Relaxed structures from a DFT study of Zn on B's site in BN (F-43m)

They can include metastable forms and reference structures, such as a clean host or a free molecule. Learned potentials proposed many of the starting structures, and made any amorphous part.

A periodic cell (B127N128Zn, charge +1, net moment 2 μB), relaxed in HSE06:
256
Lattice="-7.1926 7.1926 7.1926 7.1926 -7.1926 7.1926 7.1926 7.1926 -7.1926" pbc="T T T"
N 6.292 6.293 -4.495
B 5.388 5.389 -3.591
N 4.503 2.703 -2.702
N 8.091 2.692 -2.692
N 2.701 4.504 -2.702
N 6.294 4.495 -2.696
N 4.494 6.295 -2.696
N 2.691 8.092 -2.692
B 3.613 1.81 -1.805
B 7.19 1.795 -1.794
B 10.781 1.8 -1.801
B 1.809 3.614 -1.805
B 5.397 3.6 -1.796
B 8.986 3.595 -1.795
B 3.599 5.398 -1.796
B 7.191 5.395 -1.796
B 1.794 7.191 -1.794
B 5.393 7.192 -1.796
B 3.594 8.988 -1.795
N 1.056 1.057 -1.02
N 4.498 0.901 -0.9
N 8.09 0.899 -0.898
N 11.681 0.897 -0.897
N 2.738 2.739 -0.903
N 6.293 2.698 -0.898
N 9.886 2.699 -0.898
N 0.9 4.499 -0.9
N 4.506 4.507 -0.899
N 8.09 4.497 -0.899
N 2.697 6.295 -0.898
N 6.295 6.296 -0.9
N 0.897 8.091 -0.897
N 4.495 8.091 -0.899
N 2.698 9.887 -0.898
N 0.896 11.683 -0.897
B 3.605 0.001 0.001
B 7.191 0 0.001
B 10.778 -0.001 0.001
B 1.848 1.849 -0.022
B 5.397 1.8 0.001
B 8.985 1.8 0.001
B 0 3.606 0.001
B 3.615 3.616 -0.001
B 7.191 3.597 0.001
B 1.798 5.398 0.001
B 5.399 5.4 0.001
B -0.001 7.193 0.001
B 3.596 7.192 0.001
B 1.798 8.987 0.001
N 4.498 -0.901 0.901
N 8.09 -0.898 0.898
N 2.705 0.902 0.898
N 6.293 0.898 0.898
N 9.885 0.901 0.901
N 0.9 2.706 0.898
N 4.499 2.7 0.899
N 8.09 2.698 0.899
N 2.699 4.501 0.899
N 6.294 4.497 0.9
N 0.896 6.294 0.898
N 4.496 6.295 0.9
N -0.899 8.091 0.898
N 2.697 8.091 0.899
N 0.9 9.886 0.901
N 1.051 -1.052 1.056
N -1.054 1.053 1.056
B 3.614 -1.805 1.804
B 7.191 -1.795 1.796
B 1.837 0.006 1.83
B 5.397 0 1.799
B 8.986 0 1.799
B 12.546 -0.007 1.83
B 0.005 1.838 1.83
B 3.604 1.803 1.8
B 7.191 1.795 1.796
B 10.769 1.805 1.804
B 1.802 3.605 1.8
B 5.396 3.595 1.796
B 8.985 3.6 1.798
B -0.001 5.398 1.799
B 3.594 5.397 1.796
B 7.191 5.395 1.798
B -1.796 7.193 1.796
B 1.794 7.193 1.796
B 5.394 7.192 1.798
B -0.001 8.987 1.799
B 3.599 8.986 1.798
B 1.804 10.77 1.804
B -0.008 12.547 1.83
N 4.501 -2.702 2.702
N 8.09 -2.69 2.691
N 2.724 -0.909 2.723
N 6.293 -0.899 2.698
N 9.885 -0.899 2.698
N 0.898 0.899 2.698
N 4.497 0.898 2.698
N 8.09 0.898 2.698
N 11.659 0.909 2.723
N -0.91 2.725 2.723
N 2.696 2.697 2.696
N 6.293 2.69 2.691
N 9.882 2.702 2.702
N -2.703 4.502 2.702
N 0.897 4.499 2.698
N 4.49 4.491 2.691
N 8.089 4.496 2.698
N -0.9 6.294 2.698
N 2.689 6.294 2.691
N 6.291 6.292 2.698
N -2.691 8.091 2.691
N 0.897 8.091 2.698
N 4.494 8.09 2.698
N -0.9 9.887 2.698
N 2.701 9.883 2.702
N 0.907 11.66 2.723
B 3.598 -3.599 3.599
B 7.192 -3.582 3.584
B 10.79 -3.595 3.594
B 1.804 -1.805 3.611
B 5.398 -1.796 3.599
B 8.988 -1.795 3.595
B -0.001 0 3.602
B 3.611 0.005 3.61
B 7.191 0 3.597
B 10.772 -0.006 3.61
B -1.806 1.805 3.611
B 1.802 1.803 3.602
B 5.395 1.795 3.595
B 8.985 1.796 3.599
B 0.004 3.612 3.61
B 3.593 3.594 3.594
B 7.191 3.582 3.584
B -1.797 5.399 3.599
B 1.794 5.396 3.595
B 5.385 5.386 3.583
B -3.583 7.193 3.584
B -0.001 7.193 3.597
B 3.581 7.192 3.584
B -1.796 8.989 3.595
B 1.795 8.986 3.599
B -0.007 10.773 3.61
N 4.495 -4.497 4.498
N 8.099 -4.464 4.469
N 2.7 -2.701 4.501
N 6.293 -2.695 4.495
N 0.899 -0.9 4.495
N 4.5 -0.899 4.501
N 8.09 -0.898 4.496
N -0.901 0.9 4.495
N 2.696 0.898 4.496
N 6.293 0.898 4.496
N -2.702 2.701 4.501
N 0.897 2.697 4.496
N 4.489 2.688 4.491
N 8.09 2.694 4.495
N -4.498 4.497 4.498
N -0.9 4.501 4.501
N 2.687 4.49 4.491
N 6.284 4.464 4.468
N -2.696 6.294 4.495
N 0.897 6.294 4.496
N 4.463 6.285 4.468
N -4.466 8.1 4.468
N -0.9 8.091 4.496
N 2.693 8.091 4.495
B 7.211 -5.356 5.363
B 5.391 -3.59 5.392
B 3.596 -1.795 5.398
B 7.192 -1.795 5.395
B 1.797 0 5.397
B 5.396 0.002 5.399
B -0.001 1.798 5.397
B 3.592 1.794 5.396
B 7.191 1.795 5.395
B -1.796 3.598 5.398
B 1.793 3.593 5.396
B 5.382 3.578 5.388
B 8.992 3.59 5.392
B -3.591 5.392 5.392
B 0 5.398 5.399
B 3.577 5.383 5.388
B 7.171 5.356 5.363
B -5.358 7.212 5.363
B -1.796 7.193 5.395
B 1.794 7.192 5.395
B 5.355 7.172 5.363
N 6.134 6.135 6.172
N 6.294 -4.49 6.296
N 4.492 -2.694 6.294
N 2.695 -0.898 6.294
N 6.293 -0.899 6.295
N 0.895 0.896 6.293
N 4.493 0.898 6.294
N -0.899 2.696 6.294
N 2.684 2.685 6.294
N 6.29 2.694 6.293
N -2.695 4.494 6.294
N 0.897 4.495 6.294
N 4.452 4.453 6.29
N -4.491 6.295 6.296
N -0.9 6.294 6.295
N 2.692 6.292 6.293
B 5.356 -5.357 7.187
B 3.579 -3.581 7.188
B 1.792 -1.794 7.192
B 5.392 -1.794 7.193
B -0.001 0 7.193
B 3.594 0.001 7.194
B -1.795 1.794 7.192
B 1.791 1.793 7.193
B 5.392 1.795 7.193
B -3.582 3.58 7.188
B -0.001 3.595 7.194
B 3.575 3.576 7.192
B 7.19 3.586 7.193
B 5.342 5.344 7.17
B -5.358 5.357 7.187
B -1.795 5.393 7.193
B 1.794 5.393 7.193
Zn 7.191 7.192 7.155
N 4.466 -4.468 8.102
N 2.689 -2.691 8.093
N 6.29 -2.694 8.094
N 0.896 -0.898 8.093
N 4.493 -0.898 8.092
N -0.899 0.898 8.093
N 2.694 0.897 8.092
N -2.692 2.691 8.093
N 0.896 2.696 8.092
N 4.491 2.692 8.092
N -4.469 4.468 8.102
N -0.9 4.495 8.092
N 2.691 4.492 8.092
N 6.29 4.487 8.09
N 4.485 6.291 8.09
B 5.386 -3.578 8.997
B 3.591 -1.793 8.99
B 1.796 0 8.991
B -0.001 1.797 8.991
B 3.596 1.796 8.988
B -1.794 3.593 8.99
B 1.794 3.597 8.988
B 5.388 3.588 8.992
B 3.586 5.389 8.992
N 2.696 -0.898 9.89
N 0.899 0.9 9.891
N -0.899 2.697 9.89
N 2.7 2.701 9.884
N 4.494 4.495 9.888
B 3.592 -3.594 10.791
B 1.796 -1.798 10.789
B -0.001 0 10.788
B -1.799 1.797 10.789
B 1.805 1.806 10.776
N 0.894 -0.895 11.694
N -0.896 0.895 11.694

A periodic cell (B127N128Zn, net moment 1 μB), relaxed in HSE06:
256
Lattice="-7.1926 7.1926 7.1926 7.1926 -7.1926 7.1926 7.1926 7.1926 -7.1926" pbc="T T T"
B 5.362 7.184 -5.363
N 4.498 4.498 -4.498
N 8.098 4.457 -4.457
N 6.295 6.293 -4.489
N 4.469 8.1 -4.469
B 3.601 3.6 -3.601
B 7.197 3.58 -3.581
B 5.395 5.392 -3.593
B 3.583 7.189 -3.583
N 4.505 2.703 -2.703
N 8.092 2.686 -2.686
N 2.703 4.505 -2.704
N 6.296 4.494 -2.694
N 4.495 6.296 -2.695
N 2.691 8.093 -2.691
B 3.611 1.809 -1.807
B 7.193 1.794 -1.794
B 1.809 3.611 -1.809
B 5.399 3.6 -1.798
B 8.99 3.593 -1.794
B 3.6 5.398 -1.798
B 7.193 5.394 -1.797
B 1.794 7.192 -1.794
B 5.394 7.193 -1.796
B 3.592 8.991 -1.793
B 1.794 10.791 -1.794
N 1.036 1.063 -1.036
N 4.498 0.901 -0.901
N 8.091 0.897 -0.896
N 2.735 2.736 -0.906
N 6.294 2.697 -0.898
N 9.888 2.697 -0.897
N 0.901 4.498 -0.901
N 4.506 4.506 -0.899
N 8.091 4.495 -0.898
N 2.697 6.294 -0.899
N 6.295 6.296 -0.899
N 0.898 8.092 -0.898
N 4.495 8.092 -0.898
N 2.697 9.889 -0.897
N 0.894 11.688 -0.894
B 3.598 0.001 0.001
B 7.192 0 0
B 10.784 -0.001 -0.001
B 1.837 1.835 -0.03
B 5.395 1.798 -0.001
B 8.988 1.799 0.001
B 0 3.6 -0.001
B 3.612 3.612 -0.004
B 7.192 3.597 0
B 1.798 5.395 -0.001
B 5.398 5.399 -0.001
B 0 7.193 0
B 3.596 7.193 0.001
B 1.798 8.99 0.002
B -0.002 10.787 0.001
N 4.498 -0.901 0.901
N 8.091 -0.897 0.897
N 2.701 0.897 0.897
N 6.294 0.897 0.897
N 9.887 0.901 0.901
N 0.9 2.703 0.897
N 4.498 2.698 0.897
N 8.091 2.697 0.899
N -0.902 4.498 0.901
N 2.698 4.498 0.897
N 6.294 4.496 0.898
N 0.896 6.294 0.897
N 4.495 6.294 0.898
N -0.898 8.091 0.897
N 2.697 8.091 0.898
N 0.901 9.887 0.901
N -0.897 11.684 0.897
N 1.035 -1.036 1.063
N -1.053 1.053 1.053
B 3.611 -1.807 1.809
B 7.193 -1.794 1.794
B 1.837 -0.03 1.835
B 5.395 -0.001 1.798
B 8.988 0.001 1.799
B 0.009 1.83 1.83
B 3.597 1.795 1.795
B 7.191 1.795 1.795
B 10.772 1.805 1.805
B -1.805 3.612 1.805
B 1.8 3.599 1.797
B 5.394 3.592 1.793
B 8.985 3.6 1.799
B -0.001 5.397 1.799
B 3.592 5.394 1.793
B 7.191 5.395 1.798
B -1.795 7.194 1.795
B 1.793 7.192 1.794
B 5.394 7.191 1.797
B 0.001 8.99 1.798
B 3.6 8.986 1.799
B -1.795 10.788 1.795
B 1.807 10.774 1.809
B 0.03 12.548 1.835
N 4.505 -2.703 2.704
N 8.092 -2.686 2.687
N 2.735 -0.906 2.736
N 6.294 -0.898 2.697
N 9.888 -0.897 2.697
N 0.9 0.897 2.703
N 4.498 0.897 2.698
N 8.091 0.899 2.698
N -0.908 2.723 2.723
N 2.695 2.694 2.695
N 6.293 2.689 2.689
N 9.883 2.702 2.702
N -2.703 4.502 2.702
N 0.897 4.497 2.697
N 4.489 4.489 2.688
N 8.089 4.495 2.696
N -0.899 6.294 2.698
N 2.686 6.293 2.687
N 6.291 6.291 2.694
N -2.689 8.092 2.689
N 0.898 8.09 2.697
N 4.494 8.089 2.694
N -0.897 9.887 2.698
N 2.703 9.88 2.704
B 3.601 -3.601 3.6
B 7.197 -3.581 3.58
B 1.809 -1.809 3.611
B 5.399 -1.798 3.6
B 8.99 -1.794 3.593
B 0 -0.001 3.601
B 3.612 -0.005 3.612
B 7.192 0 3.597
B -1.805 1.805 3.613
B 1.8 1.797 3.599
B 5.394 1.793 3.593
B 8.985 1.798 3.6
B -3.602 3.601 3.602
B 0.003 3.61 3.61
B 3.592 3.591 3.591
B 7.188 3.584 3.584
B -1.799 5.4 3.6
B 1.794 5.395 3.593
B 5.383 5.386 3.581
B -3.584 7.197 3.584
B 0 7.193 3.597
B 3.581 7.188 3.58
B -1.794 8.991 3.593
B 1.798 8.986 3.6
N 4.498 -4.498 4.498
N 8.098 -4.457 4.457
N 2.703 -2.704 4.506
N 6.296 -2.694 4.495
N 0.901 -0.901 4.498
N 4.506 -0.9 4.506
N 8.091 -0.898 4.496
N -0.902 0.901 4.498
N 2.698 0.897 4.498
N 6.294 0.898 4.496
N -2.703 2.702 4.502
N 0.897 2.697 4.497
N 4.489 2.688 4.489
N 8.089 2.696 4.496
N -4.499 4.499 4.499
N -0.9 4.501 4.502
N 2.687 4.489 4.489
N 6.284 4.465 4.465
N -2.696 6.295 4.496
N 0.898 6.294 4.496
N 4.456 6.287 4.457
N -4.465 8.101 4.465
N -0.898 8.091 4.496
N 2.694 8.089 4.495
B 5.395 -3.594 5.392
B 3.6 -1.798 5.399
B 7.193 -1.797 5.394
B 1.798 -0.001 5.396
B 5.398 -0.001 5.399
B -0.001 1.799 5.397
B 3.592 1.793 5.395
B 7.191 1.798 5.395
B -1.799 3.6 5.4
B 1.794 3.593 5.395
B 5.383 3.581 5.386
B -3.599 5.398 5.398
B 0 5.398 5.398
B 3.581 5.384 5.384
B 7.164 5.366 5.366
B -5.366 7.221 5.366
B -1.798 7.194 5.395
B 1.797 7.192 5.394
B 5.358 7.163 5.356
B 3.593 8.99 5.392
N 6.129 6.157 6.157
N 6.295 -4.49 6.293
N 4.495 -2.696 6.296
N 2.697 -0.899 6.295
N 6.295 -0.899 6.296
N 0.896 0.897 6.294
N 4.495 0.898 6.294
N -0.899 2.697 6.294
N 2.686 2.686 6.293
N 6.291 2.694 6.291
N -2.696 4.495 6.296
N 0.898 4.495 6.294
N 4.456 4.457 6.287
N -4.496 6.299 6.299
N -0.899 6.295 6.295
N 2.695 6.292 6.292
N 4.489 8.09 6.293
B 5.363 -5.363 7.184
B 3.583 -3.583 7.189
B 1.794 -1.795 7.192
B 5.394 -1.796 7.194
B 0 0 7.193
B 3.596 0.001 7.193
B -1.795 1.795 7.194
B 1.793 1.794 7.192
B 5.394 1.797 7.192
B -3.584 3.584 7.197
B 0 3.597 7.193
B 3.581 3.58 7.188
B -5.367 5.366 7.221
B -1.798 5.395 7.194
B 1.797 5.394 7.192
B 5.358 5.356 7.163
Zn -7.171 7.171 7.171
N 4.469 -4.47 8.101
N 2.691 -2.691 8.093
N 0.898 -0.898 8.092
N 4.495 -0.898 8.092
N -0.898 0.897 8.091
N 2.697 0.898 8.091
N -2.689 2.689 8.092
N 0.898 2.697 8.091
N 4.494 2.694 8.09
N -4.465 4.465 8.101
N -0.898 4.496 8.091
N 2.694 4.494 8.089
N 4.489 6.293 8.09
B 3.592 -1.793 8.991
B 1.798 0.001 8.99
B 0.001 1.798 8.99
B 3.6 1.799 8.986
B -1.794 3.592 8.991
B 1.798 3.6 8.986
B 3.593 5.392 8.99
N 2.697 -0.897 9.889
N 0.901 0.901 9.887
N -0.897 2.698 9.887
N 2.703 2.703 9.88
B 1.794 -1.794 10.791
B -0.002 0.001 10.788
B -1.795 1.795 10.788
B 1.807 1.809 10.774
N 0.894 -0.894 11.688
N -0.897 0.897 11.684
B 0.03 1.835 12.548

A periodic cell (B127N128Zn, charge -1), relaxed in HSE06:
256
Lattice="-7.1926 7.1926 7.1926 7.1926 -7.1926 7.1926 7.1926 7.1926 -7.1926" pbc="T T T"
B 7.226 5.367 -5.367
B 5.367 7.226 -5.367
N 4.5 4.5 -4.5
N 8.1 4.458 -4.458
N 6.297 6.297 -4.491
N 4.457 8.1 -4.458
B 3.604 3.604 -3.604
B 7.199 3.583 -3.583
B 5.4 5.4 -3.601
B 3.582 7.2 -3.583
N 4.506 2.705 -2.705
N 8.093 2.686 -2.686
N 2.705 4.507 -2.705
N 6.297 4.495 -2.695
N 4.495 6.297 -2.695
N 2.686 8.093 -2.686
B 3.61 1.809 -1.809
B 7.194 1.794 -1.794
B 10.793 1.792 -1.792
B 1.809 3.61 -1.809
B 5.4 3.602 -1.801
B 8.993 3.591 -1.792
B 3.601 5.4 -1.801
B 7.195 5.395 -1.799
B 1.794 7.194 -1.794
B 5.394 7.195 -1.799
B 3.591 8.993 -1.792
B 1.792 10.793 -1.792
N 1.047 1.047 -1.047
N 4.499 0.902 -0.902
N 8.091 0.896 -0.897
N 11.684 0.895 -0.896
N 2.735 2.735 -0.907
N 6.295 2.697 -0.899
N 9.888 2.697 -0.895
N 0.902 4.499 -0.902
N 4.506 4.506 -0.901
N 8.091 4.495 -0.898
N 2.697 6.295 -0.899
N 6.296 6.296 -0.899
N 0.896 8.091 -0.897
N 4.495 8.092 -0.898
N 2.697 9.888 -0.895
N 0.895 11.684 -0.896
Zn 0 0 0
B 3.593 0 0
B 7.192 0 0
B 10.791 0 0
B 1.825 1.825 -0.034
B 5.394 1.798 -0.002
B 8.991 1.798 0.002
B 0 3.594 0
B 3.609 3.61 -0.007
B 7.192 3.596 0
B 1.798 5.394 -0.002
B 5.398 5.399 -0.002
B 0 7.193 0
B 3.596 7.192 0
B 1.798 8.991 0.002
B 0 10.791 0
N 4.499 -0.902 0.902
N 8.091 -0.897 0.897
N 11.684 -0.896 0.896
N 2.701 0.895 0.896
N 6.293 0.896 0.897
N 9.886 0.902 0.902
N 0.895 2.701 0.896
N 4.497 2.697 0.895
N 8.09 2.697 0.899
N -0.903 4.499 0.902
N 2.697 4.497 0.895
N 6.293 4.495 0.898
N 0.896 6.294 0.897
N 4.495 6.293 0.898
N -0.897 8.091 0.897
N 2.697 8.09 0.899
N 0.902 9.886 0.902
N -0.896 11.684 0.896
N 1.047 -1.047 1.047
N -1.047 1.047 1.047
B 3.61 -1.809 1.809
B 7.194 -1.794 1.794
B 10.793 -1.792 1.792
B 1.825 -0.034 1.826
B 5.394 -0.002 1.798
B 8.991 0.002 1.798
B -0.034 1.825 1.826
B 3.592 1.792 1.792
B 7.19 1.794 1.794
B 10.775 1.809 1.809
B -1.81 3.61 1.809
B 1.792 3.592 1.792
B 5.392 3.591 1.792
B 8.984 3.602 1.801
B -0.003 5.394 1.798
B 3.59 5.392 1.792
B 7.19 5.395 1.799
B -1.794 7.194 1.794
B 1.794 7.191 1.794
B 5.394 7.19 1.799
B 0.002 8.991 1.798
B 3.601 8.985 1.801
B -1.792 10.793 1.792
B 1.809 10.775 1.809
N 4.506 -2.705 2.705
N 8.093 -2.686 2.686
N 2.735 -0.908 2.735
N 6.295 -0.899 2.697
N 9.888 -0.895 2.697
N 0.895 0.895 2.701
N 4.497 0.895 2.697
N 8.09 0.899 2.697
N -0.908 2.735 2.735
N 2.692 2.692 2.692
N 6.292 2.686 2.686
N 9.878 2.705 2.705
N -2.706 4.507 2.705
N 0.895 4.497 2.697
N 4.487 4.487 2.686
N 8.088 4.495 2.695
N -0.899 6.295 2.697
N 2.686 6.292 2.686
N 6.29 6.29 2.694
N -2.686 8.093 2.686
N 0.899 8.09 2.697
N 4.495 8.088 2.695
N -0.896 9.888 2.697
N 2.705 9.878 2.705
B 3.604 -3.604 3.604
B 7.199 -3.583 3.583
B 1.809 -1.809 3.61
B 5.4 -1.801 3.602
B 8.993 -1.792 3.591
B 0 0 3.594
B 3.609 -0.007 3.61
B 7.192 0 3.596
B -1.81 1.809 3.61
B 1.792 1.792 3.592
B 5.392 1.792 3.591
B 8.984 1.801 3.602
B -3.604 3.604 3.604
B -0.007 3.61 3.61
B 3.588 3.588 3.589
B 7.185 3.583 3.583
B -1.801 5.4 3.602
B 1.792 5.392 3.591
B 5.383 5.383 3.583
B -3.583 7.2 3.583
B 0 7.193 3.596
B 3.582 7.185 3.583
B -1.792 8.993 3.591
B 1.8 8.985 3.602
N 4.5 -4.501 4.5
N 8.1 -4.458 4.458
N 2.705 -2.705 4.507
N 6.297 -2.695 4.496
N 0.902 -0.902 4.499
N 4.506 -0.901 4.507
N 8.091 -0.898 4.495
N -0.903 0.902 4.499
N 2.697 0.895 4.497
N 6.293 0.897 4.495
N -2.706 2.705 4.507
N 0.895 2.697 4.497
N 4.487 2.686 4.488
N 8.088 2.695 4.496
N -4.501 4.5 4.5
N -0.901 4.506 4.507
N 2.686 4.487 4.488
N 6.285 4.457 4.458
N -2.696 6.297 4.496
N 0.897 6.293 4.495
N 4.457 6.285 4.458
N -4.458 8.1 4.458
N -0.898 8.092 4.495
N 2.695 8.088 4.496
B 7.226 -5.367 5.367
B 5.4 -3.601 5.401
B 3.601 -1.801 5.401
B 7.195 -1.799 5.395
B 1.798 -0.002 5.394
B 5.398 -0.002 5.399
B -0.003 1.798 5.394
B 3.59 1.792 5.392
B 7.19 1.799 5.395
B -1.801 3.602 5.401
B 1.792 3.591 5.392
B 5.383 3.583 5.383
B -3.601 5.4 5.401
B -0.002 5.399 5.399
B 3.582 5.383 5.383
B 7.158 5.367 5.367
B -5.368 7.226 5.367
B -1.799 7.195 5.395
B 1.798 7.19 5.395
B 5.367 7.159 5.367
N 6.145 6.145 6.146
N 6.297 -4.491 6.297
N 4.495 -2.695 6.297
N 2.697 -0.899 6.295
N 6.296 -0.899 6.296
N 0.896 0.897 6.294
N 4.495 0.897 6.294
N -0.899 2.697 6.295
N 2.686 2.686 6.292
N 6.29 2.694 6.291
N -2.696 4.495 6.297
N 0.897 4.495 6.294
N 4.457 4.457 6.285
N -4.492 6.297 6.297
N -0.899 6.296 6.296
N 2.693 6.29 6.291
B 5.367 -5.367 7.227
B 3.582 -3.583 7.2
B 1.794 -1.794 7.195
B 5.394 -1.799 7.195
B 0 0 7.193
B 3.596 0 7.193
B -1.794 1.794 7.195
B 1.794 1.794 7.191
B 5.394 1.799 7.19
B -3.583 3.583 7.2
B 0 3.596 7.193
B 3.582 3.583 7.186
B -5.368 5.367 7.227
B -1.799 5.395 7.195
B 1.798 5.395 7.19
B 5.367 5.367 7.159
N 4.457 -4.458 8.1
N 2.686 -2.686 8.093
N 0.896 -0.897 8.092
N 4.495 -0.898 8.092
N -0.897 0.896 8.092
N 2.697 0.899 8.09
N -2.686 2.686 8.093
N 0.899 2.697 8.09
N 4.495 2.695 8.088
N -4.458 4.458 8.1
N -0.898 4.495 8.092
N 2.695 4.495 8.088
B 3.591 -1.792 8.993
B 1.798 0.002 8.991
B 0.002 1.798 8.991
B 3.601 1.801 8.985
B -1.792 3.591 8.993
B 1.8 3.602 8.985
N 2.697 -0.895 9.888
N 0.902 0.902 9.886
N -0.896 2.697 9.888
N 2.705 2.705 9.879
B 1.792 -1.792 10.793
B 0 0 10.792
B -1.792 1.792 10.793
B 1.809 1.809 10.775
N 0.895 -0.896 11.684
N -0.896 0.895 11.684
